Relaxed surfaces of La6Ir3Te (P21/m)

Miller indices refer to the conventional cell with roughly a = 12.2 Å, b = 4.3 Å, c = 12.4 Å, beta = 108.0°. A slab's termination, or an adsorbate's site, needn't be the most stable one. Unless it was free, the lattice is the bulk crystal's, which may come from another functional.

A (30-1) slab (18 Ir, 36 La and 6 Te atoms), relaxed in r2SCAN+rVV10 with the first 26 atoms held:
60
Lattice="4.2843 0 0 0 35.0392 0 0 0 29.8616" pbc="T T F"
La 3.213 25.954 11.882
Ir 1.071 24.261 12.375
La 3.213 22.288 12.674
La 3.213 4.677 13.142
La 3.213 31.952 13.26
La 1.071 0.43 13.446
La 3.213 18.123 13.945
La 1.071 28.498 13.976
La 3.213 11.151 14.474
La 1.071 14.668 14.661
La 1.071 6.904 14.779
La 1.071 24.333 15.247
Ir 3.213 22.36 15.546
Ir 1.071 9.621 15.609
Ir 1.071 17.471 15.756
La 3.213 2.496 15.915
Te 1.071 31.249 15.885
La 1.071 20.667 16.039
Te 3.213 26.953 16.068
Ir 3.213 5.691 16.197
Ir 3.213 13.541 16.344
Ir 1.071 0.803 16.408
La 3.213 33.869 16.706
La 3.213 16.258 17.175
La 3.213 8.494 17.292
La 1.071 12.011 17.479
Te 1.071 8.452 8.409
La 3.213 10.954 8.724
Ir 1.071 13.085 8.716
La 3.213 14.744 8.792
La 3.213 6.478 9.902
La 3.213 34.345 10.443
La 1.071 2.929 10.644
La 1.071 30.14 10.681
La 1.071 12.86 11.456
Ir 3.213 10.859 11.594
Ir 1.071 5.798 11.721
Ir 1.071 33.018 11.655
La 1.071 9.064 11.801
Ir 3.213 1.84 12.125
Te 3.213 15.423 12.075
Ir 3.213 29.133 12.208
Te 1.071 19.86 12.353
La 1.071 4.89 17.974
La 3.213 29.92 18.064
La 3.213 22.833 18.547
La 1.071 26.435 18.62
La 1.071 18.865 18.713
La 1.071 0.578 19.288
Ir 3.213 33.433 19.473
Te 3.213 3.058 19.561
Ir 1.071 29.115 19.807
Ir 3.213 17.531 20.034
Ir 1.071 21.47 19.976
Ir 3.213 25.298 20.24
La 1.071 32.061 20.456
La 1.071 16.213 21.098
La 3.213 28.05 21.322
La 3.213 20.239 21.402
La 1.071 23.996 21.507
